Relaxed structures from a DFT study of interstitial H at the I2 stacking fault on (0001) in CdS (P63mc)

They can include metastable forms and reference structures, such as a clean host or a free molecule. Learned potentials proposed many of the starting structures, and made any amorphous part.

A guest at one site (Cd96HS96, charge +1), relaxed in r2SCAN:
193
Lattice="12.4917 -7.2121 0 0 14.4242 0 -2.082 -1.202 27.0713" pbc="T T T"
Cd 0.001 0.002 0.006
Cd 4.163 0.001 0.004
Cd 8.328 0.002 -0.001
Cd 2.082 3.606 0.003
Cd 8.329 7.212 -0.002
Cd 2.082 10.819 -0.003
S 6.247 -3.603 2.546
S 10.409 -3.604 2.544
S 8.328 0.003 2.548
S 6.248 3.608 2.543
S 10.409 3.609 2.547
S -0.001 7.217 2.543
S 4.166 7.217 2.545
S 8.329 7.214 2.547
S 2.083 10.821 2.547
S 0.003 0.004 2.556
S 4.162 0.004 2.555
S 2.083 3.607 2.554
Cd 10.409 -6.006 3.368
Cd 4.166 -2.403 3.368
Cd 8.329 -2.402 3.368
Cd 2.083 1.206 3.385
Cd 6.248 1.206 3.367
Cd 10.41 1.205 3.37
Cd -0.003 4.814 3.362
Cd 4.168 4.813 3.362
Cd 8.328 4.81 3.369
Cd 2.082 8.416 3.363
Cd 6.248 8.417 3.369
Cd -0.001 12.021 3.367
S 10.407 -6.002 5.923
S 4.166 -2.404 5.924
S 8.328 -2.399 5.922
S 2.083 1.211 5.947
S 6.25 1.21 5.923
S 10.408 1.208 5.924
S -0.01 4.82 5.916
S 4.176 4.82 5.917
S 8.329 4.813 5.923
S 2.083 8.415 5.918
S 6.249 8.42 5.923
S 0 12.02 5.924
Cd 6.251 -3.603 6.742
Cd 10.408 -3.6 6.744
Cd -0.011 -0.001 6.729
Cd 4.177 -0.001 6.729
Cd 8.329 0.002 6.741
Cd 2.083 3.638 6.711
Cd 6.249 3.612 6.745
Cd 10.406 3.609 6.743
Cd -0.001 7.221 6.741
Cd 4.166 7.222 6.74
Cd 8.328 7.215 6.741
Cd 2.083 10.816 6.73
S 6.25 -3.599 9.301
S 10.408 -3.599 9.304
S -0.015 -0.006 9.3
S 4.181 -0.006 9.3
S 8.323 0.002 9.298
S 6.25 3.613 9.304
S 10.407 3.613 9.302
S 2.083 3.663 9.275
S -0.001 7.228 9.298
S 4.167 7.228 9.297
S 8.334 7.214 9.298
S 2.083 10.808 9.293
Cd 2.083 1.229 9.908
Cd 10.4 -5.996 10.123
Cd 4.155 -2.418 10.091
Cd 8.328 -2.396 10.129
Cd 6.258 1.216 10.123
Cd 10.403 1.207 10.108
Cd -0.016 4.83 10.117
Cd 4.182 4.83 10.117
Cd 8.33 4.816 10.129
Cd 2.083 8.406 10.133
Cd 6.254 8.419 10.108
Cd 0.01 12.006 10.092
S 2.083 1.595 12.542
S 10.409 -6.02 12.684
S 4.217 -2.447 12.67
S 8.322 -2.41 12.685
S 6.248 1.192 12.684
S 10.37 1.187 12.666
S 8.336 4.802 12.685
S -0.008 4.868 12.675
S 4.173 4.867 12.675
S 2.083 8.441 12.69
S 6.287 8.399 12.665
S -0.051 11.978 12.67
H 2.082 0.333 13.003
Cd 8.333 -4.803 13.54
Cd 10.382 -1.194 13.539
Cd 8.325 2.41 13.54
Cd 2.083 6.041 13.542
Cd 6.275 6.018 13.539
Cd -0.057 9.542 13.526
Cd 4.222 9.541 13.527
Cd 6.273 -1.195 13.563
Cd -0.152 2.525 13.589
Cd 4.317 2.524 13.589
Cd 10.384 6.018 13.563
Cd 2.083 -1.957 13.795
S 8.335 -4.816 16.081
S 2.082 -1.219 16.146
S 6.259 -1.218 16.093
S 10.413 -1.207 16.081
S 0.002 2.401 16.097
S 4.162 2.401 16.097
S 8.322 2.397 16.082
S 2.082 6.016 16.081
S 6.243 6.006 16.081
S 10.397 5.994 16.092
S 0.006 9.62 16.073
S 4.158 9.62 16.073
Cd 6.251 -3.627 16.939
Cd 10.401 -3.602 16.95
Cd -0.042 -0.002 16.941
Cd 4.206 -0.002 16.941
Cd 8.34 -0.003 16.941
Cd 2.082 3.623 16.939
Cd 6.255 3.61 16.95
Cd 10.405 3.585 16.938
Cd -0.003 7.213 16.933
Cd 4.167 7.213 16.933
Cd 8.317 7.209 16.941
Cd 2.082 10.766 17.016
S 6.245 -3.611 19.475
S 10.409 -3.609 19.482
S 0.001 -0.003 19.473
S 4.163 -0.003 19.473
S 8.327 -0.003 19.477
S 2.082 3.604 19.473
S 6.246 3.603 19.482
S 10.411 3.601 19.475
S -0.001 7.209 19.471
S 4.165 7.208 19.47
S 8.329 7.209 19.477
S 2.082 10.805 19.524
Cd 8.327 -4.812 20.322
Cd 2.082 -1.199 20.326
Cd 6.246 -1.207 20.318
Cd 10.41 -1.204 20.32
Cd 0.001 2.402 20.32
Cd 4.163 2.402 20.32
Cd 8.329 2.4 20.321
Cd 2.082 6.009 20.317
Cd 6.246 6.009 20.32
Cd 10.409 6.005 20.319
Cd -0.015 9.601 20.338
Cd 4.179 9.601 20.337
S 8.328 -4.81 22.861
S 2.081 -1.201 22.863
S 6.245 -1.204 22.857
S 10.41 -1.204 22.859
S 0.001 2.401 22.858
S 4.163 2.402 22.859
S 8.329 2.403 22.86
S 2.082 6.008 22.857
S 6.246 6.009 22.859
S 10.411 6.008 22.858
S -0.003 9.613 22.873
S 4.166 9.613 22.872
Cd 6.249 -3.606 23.699
Cd 10.411 -3.608 23.695
Cd -0.002 -0.001 23.7
Cd 4.165 -0.001 23.699
Cd 8.327 -0.002 23.693
Cd 2.081 3.605 23.696
Cd 6.246 3.605 23.693
Cd 10.406 3.607 23.703
Cd 0 7.207 23.7
Cd 4.164 7.206 23.699
Cd 8.329 7.21 23.696
Cd 2.082 10.818 23.698
S 6.247 -3.605 26.242
S 10.412 -3.607 26.24
S 0 0.001 26.244
S 4.163 -0.001 26.242
S 8.327 0.001 26.238
S 2.081 3.606 26.24
S 6.246 3.607 26.237
S 10.409 3.609 26.246
S 0 7.212 26.242
S 4.165 7.212 26.242
S 8.33 7.211 26.241
S 2.082 10.821 26.243
Cd 4.164 -4.807 27.068
Cd 8.329 -4.808 27.066
Cd 10.408 -1.202 27.066
Cd 4.165 2.405 27.066
Cd 8.327 2.404 27.068
Cd 2.083 6.01 27.068

A guest at one site (Cd96HS96, charge +1), relaxed in r2SCAN:
193
Lattice="12.4917 -7.2121 0 0 14.4242 0 -2.082 -1.202 27.0713" pbc="T T T"
Cd 0.008 0.006 0.024
Cd 4.157 0.005 0.022
Cd 2.082 3.599 0.022
S 6.253 -3.608 2.533
S 10.405 -3.601 2.533
S 8.334 -0.002 2.533
S 6.252 3.611 2.532
S 10.404 3.604 2.533
S 0.001 7.221 2.533
S 4.164 7.221 2.533
S 8.322 7.209 2.533
S 2.083 10.813 2.533
S 0.013 0.009 2.586
S 4.152 0.009 2.584
S 2.082 3.593 2.584
Cd 10.394 -6.003 3.342
Cd 4.168 -2.418 3.342
Cd 6.262 1.209 3.341
Cd -0.011 4.82 3.342
Cd 4.177 4.82 3.341
Cd -0.003 12.005 3.342
Cd 8.326 -2.401 3.363
Cd 2.083 1.204 3.448
Cd 10.41 1.203 3.361
Cd 8.331 4.811 3.363
Cd 2.082 8.412 3.363
Cd 6.246 8.416 3.361
S 10.375 -5.991 5.899
S 4.166 -2.442 5.9
S 8.319 -2.397 5.917
S 6.282 1.222 5.899
S 10.41 1.203 5.915
S -0.033 4.831 5.9
S 4.198 4.831 5.899
S 8.338 4.815 5.917
S 2.082 8.404 5.917
S 6.246 8.416 5.915
S -0.002 11.982 5.899
S 2.082 1.203 6.066
Cd 10.395 -3.596 6.743
Cd -0.099 -0.056 6.673
Cd 4.264 -0.056 6.674
Cd 6.261 3.616 6.743
Cd 2.083 3.722 6.675
Cd 2.082 10.802 6.743
Cd 6.256 -3.616 6.753
Cd 8.343 -0.002 6.752
Cd 10.4 3.596 6.753
Cd -0.004 7.228 6.753
Cd 4.169 7.228 6.752
Cd 8.313 7.21 6.753
Cd 2.082 1.203 9.141
S 6.246 -3.606 9.304
S 10.396 -3.596 9.295
S -0.061 -0.034 9.266
S 4.225 -0.034 9.267
S 8.329 0.002 9.304
S 6.26 3.615 9.295
S 10.41 3.606 9.304
S 2.082 3.678 9.267
S -0.001 7.214 9.304
S 4.166 7.214 9.304
S 8.327 7.214 9.304
S 2.082 10.803 9.295
Cd 10.384 -5.981 10.136
Cd 4.154 -2.44 10.136
Cd 8.315 -2.395 10.146
Cd 6.273 1.231 10.137
Cd 10.41 1.203 10.138
Cd -0.037 4.819 10.137
Cd 4.202 4.818 10.137
Cd 8.341 4.817 10.145
Cd 2.082 8.4 10.146
Cd 6.246 8.415 10.138
Cd 0.011 11.985 10.136
H 2.083 1.205 11.707
S 10.395 -6.018 12.683
S 4.18 -2.411 12.684
S 8.332 -2.404 12.692
S 6.261 1.194 12.684
S 10.41 1.204 12.686
S 0.001 4.827 12.684
S 4.163 4.827 12.684
S 8.324 4.807 12.692
S 2.083 8.42 12.692
S 6.246 8.415 12.686
S -0.015 12.014 12.683
S 2.083 1.204 13.051
Cd 8.313 -4.804 13.542
Cd 10.401 -1.188 13.543
Cd 8.343 2.408 13.543
Cd 6.256 6.024 13.543
Cd -0.005 9.603 13.542
Cd 4.17 9.603 13.543
Cd 2.082 -1.377 13.613
Cd 6.258 -1.208 13.552
Cd -0.152 2.494 13.613
Cd 4.318 2.494 13.614
Cd 2.082 6.025 13.552
Cd 10.398 6.005 13.55
S 8.33 -4.807 16.083
S 2.082 -1.209 16.127
S 6.25 -1.203 16.088
S 10.412 -1.202 16.084
S -0.008 2.41 16.128
S 4.172 2.41 16.128
S 8.326 2.405 16.084
S 2.082 6.016 16.088
S 6.245 6.01 16.084
S 10.406 6.009 16.086
S 0.001 9.619 16.083
S 4.164 9.62 16.084
Cd 6.248 -3.61 16.936
Cd 8.333 0.003 16.935
Cd 10.41 3.603 16.934
Cd -0.004 7.217 16.936
Cd 4.168 7.217 16.935
Cd 8.324 7.215 16.934
Cd 10.391 -3.594 16.96
Cd -0.015 -0.007 16.951
Cd 4.179 -0.007 16.95
Cd 2.082 3.625 16.951
Cd 6.265 3.618 16.962
Cd 2.082 10.798 16.959
S 6.247 -3.606 19.476
S 10.406 -3.603 19.492
S -0.001 0.001 19.486
S 4.164 0.001 19.486
S 8.328 0.002 19.475
S 2.081 3.608 19.486
S 6.249 3.609 19.495
S 10.412 3.609 19.474
S 0 7.215 19.476
S 4.165 7.213 19.475
S 8.33 7.215 19.474
S 2.081 10.816 19.492
Cd 8.324 -4.81 20.323
Cd 2.081 -1.202 20.322
Cd 6.248 -1.202 20.316
Cd 10.409 -1.196 20.318
Cd -0.001 2.405 20.322
Cd 4.164 2.405 20.323
Cd 8.335 2.404 20.318
Cd 2.082 6.014 20.316
Cd 6.249 6.018 20.318
Cd 10.407 6.01 20.32
Cd -0.005 9.616 20.323
Cd 4.167 9.615 20.318
S 8.33 -4.809 22.866
S 2.079 -1.199 22.865
S 6.243 -1.199 22.859
S 10.41 -1.204 22.861
S 0 2.402 22.865
S 4.161 2.404 22.866
S 8.334 2.407 22.861
S 2.082 6.008 22.859
S 6.25 6.016 22.861
S 10.412 6.013 22.863
S -0.001 9.621 22.866
S 4.161 9.619 22.861
Cd 6.246 -3.604 23.683
Cd 10.413 -3.607 23.697
Cd -0.001 0.001 23.702
Cd 4.161 -0.001 23.698
Cd 8.328 0.001 23.684
Cd 2.079 3.606 23.698
Cd 6.247 3.608 23.679
Cd 10.41 3.612 23.701
Cd 0.001 7.214 23.683
Cd 4.164 7.214 23.684
Cd 8.332 7.211 23.701
Cd 2.082 10.823 23.697
S 6.246 -3.605 26.23
S 10.418 -3.609 26.247
S 4.156 -0.004 26.248
S 8.328 0.001 26.231
S 2.074 3.603 26.248
S 6.246 3.608 26.227
S 0 7.214 26.23
S 4.164 7.213 26.231
S 2.083 10.829 26.247
S 0 0.001 26.253
S 10.41 3.617 26.25
S 8.337 7.208 26.25
Cd 4.166 -4.808 27.052
Cd 8.326 -4.805 27.052
Cd 6.248 -1.202 27.053
Cd 4.167 2.407 27.05
Cd 8.325 2.404 27.052
Cd -2.082 6.014 27.052
Cd 2.082 6.014 27.053
Cd 6.244 6.01 27.052
Cd 0.001 9.615 27.052

A guest at one site (Cd96HS96, charge +1), relaxed in r2SCAN:
193
Lattice="12.4917 -7.2121 0 0 14.4242 0 -2.082 -1.202 27.0713" pbc="T T T"
Cd 6.256 -3.61 0
Cd 6.236 3.603 0
Cd 0 7.225 0
H 0.001 0.002 1.533
S 6.248 -3.605 2.546
S 10.413 -3.586 2.535
S 4.179 -0.009 2.535
S 8.328 0.002 2.535
S 2.08 3.627 2.535
S 6.245 3.607 2.546
S 10.393 3.601 2.535
S 0 7.216 2.546
S 4.164 7.214 2.535
S 8.313 7.203 2.535
S 2.1 10.813 2.535
S 0.001 0.002 2.877
Cd 4.175 -2.408 3.408
Cd 8.32 -2.39 3.389
Cd 6.261 1.206 3.389
Cd 10.404 1.191 3.39
Cd 0 4.822 3.408
Cd 4.173 4.822 3.389
Cd 8.318 4.804 3.408
Cd 2.088 8.403 3.389
Cd 6.232 8.418 3.39
Cd 10.262 -5.923 3.454
Cd 2.231 1.29 3.454
Cd 0 11.851 3.454
S 4.163 -2.401 5.943
S 8.329 -2.403 5.93
S 6.246 1.204 5.93
S 10.41 1.206 5.93
S 0 4.809 5.943
S 4.164 4.81 5.93
S 8.33 4.811 5.942
S 2.082 8.417 5.93
S 6.248 8.415 5.93
S 10.403 -6.005 5.97
S 2.089 1.208 5.97
S 0 12.014 5.97
Cd 6.249 -3.606 6.778
Cd 10.407 -3.589 6.799
Cd 0 0.002 6.804
Cd 4.18 -0.003 6.799
Cd 8.329 0.002 6.775
Cd 2.086 3.624 6.799
Cd 6.244 3.607 6.778
Cd 10.398 3.598 6.8
Cd 0 7.218 6.778
Cd 4.164 7.215 6.775
Cd 8.313 7.209 6.8
Cd 2.094 10.81 6.799
S 6.245 -3.604 9.319
S 10.41 -3.603 9.334
S 0 0.002 9.335
S 4.169 0.003 9.334
S 8.33 0 9.317
S 2.085 3.612 9.334
S 6.248 3.609 9.319
S 10.408 3.607 9.336
S 0 7.213 9.319
S 4.163 7.216 9.316
S 8.326 7.212 9.335
S 2.083 10.82 9.334
Cd 10.407 -6.007 10.17
Cd 4.167 -2.403 10.164
Cd 8.324 -2.402 10.16
Cd 2.086 1.206 10.163
Cd 6.255 1.207 10.16
Cd 10.41 1.199 10.16
Cd 0.001 4.813 10.164
Cd 4.171 4.816 10.16
Cd 8.325 4.808 10.171
Cd 2.081 8.412 10.16
Cd 6.242 8.418 10.16
Cd 0 12.019 10.17
S 10.41 -6.01 12.714
S 4.16 -2.398 12.707
S 8.326 -2.408 12.704
S 2.083 1.205 12.707
S 6.254 1.208 12.704
S 10.41 1.202 12.704
S 0.002 4.805 12.707
S 4.171 4.815 12.704
S 8.33 4.811 12.714
S 2.076 8.417 12.704
S 6.245 8.417 12.704
S -0.001 12.023 12.714
Cd 8.326 -4.81 13.545
Cd 2.079 -1.197 13.546
Cd 6.247 -1.198 13.529
Cd 10.409 -1.203 13.529
Cd 0.002 2.402 13.546
Cd 4.168 2.409 13.527
Cd 8.335 2.407 13.547
Cd 2.084 6.012 13.529
Cd 6.25 6.017 13.547
Cd -0.004 9.618 13.545
Cd 4.161 9.619 13.529
Cd 10.41 6.012 13.551
S 8.327 -4.815 16.095
S 2.074 -1.194 16.096
S 6.246 -1.199 16.077
S 10.41 -1.201 16.077
S 0.001 2.397 16.096
S 4.166 2.407 16.075
S 8.338 2.41 16.097
S 2.083 6.012 16.077
S 6.254 6.018 16.097
S 10.41 6.012 16.103
S -0.008 9.622 16.095
S 4.163 9.619 16.077
Cd 6.243 -3.602 16.903
Cd 10.41 -3.602 16.903
Cd -0.007 -0.002 16.946
Cd 4.167 0.004 16.903
Cd 8.328 -0.001 16.904
Cd 2.085 3.609 16.903
Cd 6.245 3.607 16.903
Cd 10.411 3.616 16.946
Cd 0 7.211 16.903
Cd 4.162 7.216 16.904
Cd 8.336 7.211 16.946
Cd 2.084 10.819 16.903
S 6.24 -3.601 19.455
S 10.41 -3.598 19.455
S -0.012 -0.005 19.508
S 4.17 0.006 19.455
S 8.329 -0.005 19.456
S 2.089 3.611 19.455
S 6.241 3.605 19.455
S 10.41 3.623 19.508
S 0 7.207 19.455
S 4.158 7.218 19.456
S 8.341 7.207 19.508
S 2.087 10.817 19.455
Cd 8.325 -4.79 20.265
Cd 2.098 -1.205 20.265
Cd 6.246 -1.2 20.283
Cd 10.41 -1.197 20.285
Cd 0.004 2.422 20.265
Cd 4.162 2.405 20.285
Cd 8.316 2.395 20.265
Cd 2.082 6.012 20.283
Cd 6.231 6.007 20.265
Cd 0.013 9.607 20.265
Cd 4.166 9.617 20.285
Cd 10.41 6.012 20.371
S 8.326 -4.766 22.822
S 2.118 -1.218 22.822
S 6.246 -1.2 22.837
S 10.41 -1.19 22.839
S 0.002 2.446 22.822
S 4.156 2.401 22.839
S 8.294 2.384 22.822
S 2.082 6.012 22.837
S 6.21 5.994 22.822
S 0.034 9.596 22.822
S 4.173 9.613 22.839
S 10.41 6.012 22.99
Cd 0.1 0.06 23.596
Cd 10.41 3.493 23.596
Cd 8.228 7.272 23.596
Cd 6.235 -3.593 23.674
Cd 10.41 -3.587 23.668
Cd 4.179 0.006 23.674
Cd 8.324 -0.013 23.674
Cd 2.093 3.619 23.674
Cd 6.231 3.6 23.668
Cd 0.005 7.199 23.674
Cd 4.149 7.218 23.674
Cd 2.097 10.812 23.668
Cd 10.41 6.012 26.059
S 6.243 -3.602 26.225
S 10.41 -3.591 26.219
S 0.061 0.037 26.189
S 4.167 0.004 26.225
S 8.328 -0.001 26.225
S 10.41 3.538 26.189
S 2.085 3.61 26.225
S 6.235 3.602 26.219
S 0 7.211 26.225
S 4.161 7.216 26.225
S 8.267 7.249 26.189
S 2.093 10.814 26.219
Cd 8.335 -4.77 27.06
Cd 2.11 -1.224 27.06
Cd 6.246 -1.2 27.06
Cd -0.007 2.442 27.06
Cd 8.293 2.394 27.06
Cd 2.082 6.012 27.06
Cd 6.218 5.988 27.06
Cd 0.035 9.606 27.06

A guest at one site (Cd96HS96, charge +1), relaxed in r2SCAN:
193
Lattice="12.4917 -7.2121 0 0 14.4242 0 -2.082 -1.202 27.0713" pbc="T T T"
Cd 6.245 -3.601 0.003
Cd 10.401 -3.582 0.04
Cd 4.336 -0.08 0.049
Cd 8.342 -0.02 0
Cd 6.269 3.621 0.006
Cd 2.097 3.797 0.049
Cd 0.003 7.211 0.003
Cd 4.152 7.236 0
Cd 2.097 10.801 0.04
Cd 11.827 6.83 0.277
S 6.246 -3.607 2.544
S 8.327 0.002 2.542
S 6.244 3.606 2.545
S 10.412 3.612 2.533
S -0.002 7.215 2.545
S 4.164 7.213 2.542
S 8.332 7.213 2.533
S 10.408 -3.605 2.569
S -0.027 -0.014 2.625
S 4.17 -0.01 2.558
S 2.075 3.619 2.558
S 2.081 10.819 2.569
Cd 4.171 -2.421 3.416
Cd 8.319 -2.396 3.399
Cd 2.109 1.219 3.381
Cd 6.259 1.209 3.402
Cd 10.407 1.205 3.393
Cd -0.012 4.825 3.417
Cd 4.175 4.818 3.403
Cd 8.325 4.808 3.39
Cd 2.083 8.405 3.4
Cd 6.246 8.413 3.393
Cd 10.366 -5.986 3.458
Cd -0.002 11.972 3.458
S 4.161 -2.405 5.948
S 8.322 -2.403 5.936
S 2.073 1.198 5.915
S 6.241 1.203 5.936
S 10.405 1.202 5.931
S -0.004 4.809 5.948
S 4.161 4.805 5.936
S 8.326 4.809 5.928
S 2.079 8.411 5.937
S 6.242 8.412 5.931
S 10.398 -6.007 5.976
S -0.005 12.011 5.976
Cd 6.246 -3.61 6.784
Cd 10.402 -3.593 6.795
Cd -0.001 0.001 6.789
Cd 4.157 0.003 6.778
Cd 8.324 0 6.778
Cd 2.08 3.601 6.778
Cd 6.246 3.608 6.777
Cd 10.392 3.597 6.795
Cd -0.005 7.216 6.784
Cd 4.161 7.211 6.778
Cd 8.31 7.203 6.794
Cd 2.088 10.807 6.795
S 6.244 -3.606 9.323
S 10.408 -3.604 9.331
S 0 0.002 9.326
S 4.16 0.003 9.317
S 8.326 0 9.318
S 2.082 3.604 9.317
S 6.246 3.608 9.317
S 10.405 3.606 9.331
S -0.002 7.213 9.323
S 4.162 7.213 9.318
S 8.323 7.21 9.331
S 2.082 10.818 9.331
Cd 10.408 -6.01 10.159
Cd 4.164 -2.4 10.157
Cd 8.324 -2.402 10.158
Cd 2.082 1.203 10.162
Cd 6.245 1.204 10.151
Cd 10.406 1.199 10.159
Cd 0.002 4.808 10.157
Cd 4.163 4.809 10.151
Cd 8.323 4.807 10.167
Cd 2.081 8.412 10.158
Cd 6.241 8.415 10.159
Cd -0.003 12.021 10.159
S 10.411 -6.01 12.704
S 4.163 -2.399 12.702
S 8.328 -2.403 12.702
S 2.083 1.204 12.705
S 6.248 1.204 12.696
S 10.409 1.202 12.702
S 0.003 4.807 12.702
S 4.165 4.811 12.696
S 8.329 4.81 12.71
S 2.082 8.417 12.702
S 6.244 8.416 12.702
S -0.001 12.023 12.704
Cd 8.328 -4.808 13.531
Cd 2.081 -1.2 13.537
Cd 6.248 -1.199 13.53
Cd 10.412 -1.202 13.53
Cd 0 2.404 13.537
Cd 4.168 2.408 13.526
Cd 8.328 2.404 13.535
Cd 2.084 6.012 13.53
Cd 6.245 6.013 13.535
Cd 10.411 6.012 13.542
Cd -0.001 9.618 13.531
Cd 4.163 9.62 13.53
S 8.329 -4.809 16.081
S 2.083 -1.198 16.088
S 6.252 -1.2 16.08
S 10.413 -1.199 16.079
S 0.003 2.405 16.088
S 4.17 2.409 16.075
S 8.331 2.407 16.085
S 2.086 6.016 16.08
S 6.249 6.014 16.085
S 10.414 6.014 16.093
S -0.001 9.62 16.081
S 4.167 9.619 16.08
Cd 6.249 -3.604 16.905
Cd 10.409 -3.602 16.902
Cd 0.003 0.003 16.922
Cd 4.171 0.006 16.899
Cd 8.332 0.003 16.909
Cd 2.089 3.612 16.899
Cd 6.249 3.609 16.908
Cd 10.412 3.608 16.915
Cd 0.003 7.216 16.905
Cd 4.167 7.217 16.909
Cd 8.329 7.215 16.915
Cd 2.084 10.817 16.902
S 6.251 -3.604 19.459
S 10.404 -3.599 19.456
S 0.008 0.006 19.482
S 4.18 0.01 19.452
S 8.335 0.004 19.462
S 2.098 3.617 19.452
S 6.251 3.61 19.461
S 10.413 3.608 19.472
S 0.003 7.217 19.459
S 4.17 7.218 19.462
S 8.33 7.216 19.472
S 2.084 10.811 19.456
Cd 2.109 -1.208 20.248
Cd 0.007 2.432 20.248
Cd 8.329 -4.803 20.285
Cd 6.254 -1.202 20.275
Cd 10.416 -1.197 20.279
Cd 4.171 2.409 20.282
Cd 8.327 2.405 20.281
Cd 2.085 6.019 20.275
Cd 6.245 6.01 20.281
Cd 10.409 6.011 20.276
Cd 0.004 9.616 20.285
Cd 4.17 9.621 20.279
S 8.331 -4.808 22.846
S 2.127 -1.216 22.812
S 6.258 -1.208 22.831
S 10.421 -1.198 22.836
S 4.168 2.408 22.841
S 8.322 2.406 22.841
S 0.01 2.452 22.811
S 2.082 6.026 22.831
S 6.244 6.006 22.842
S 0.001 9.621 22.846
S 4.172 9.626 22.836
S 10.416 6.015 22.854
Cd 0.037 0.023 23.448
Cd 8.336 -0.003 23.644
Cd 10.405 3.6 23.635
Cd 4.164 7.223 23.644
Cd 8.319 7.213 23.636
Cd 6.249 -3.603 23.672
Cd 10.406 -3.596 23.657
Cd 4.193 0.006 23.654
Cd 2.1 3.63 23.654
Cd 6.244 3.606 23.676
Cd 0.003 7.216 23.672
Cd 2.087 10.812 23.657
S 0.327 0.19 26.087
S 6.244 -3.617 26.227
S 10.392 -3.609 26.218
S 4.21 0.021 26.212
S 8.331 -0.044 26.2
S 10.4 3.543 26.212
S 2.122 3.637 26.212
S 6.269 3.621 26.234
S -0.012 7.218 26.227
S 4.125 7.239 26.2
S 8.268 7.237 26.213
S 2.07 10.806 26.218
H -0.783 -0.453 26.482
Cd 8.295 2.314 27.059
Cd 6.15 6.029 27.059
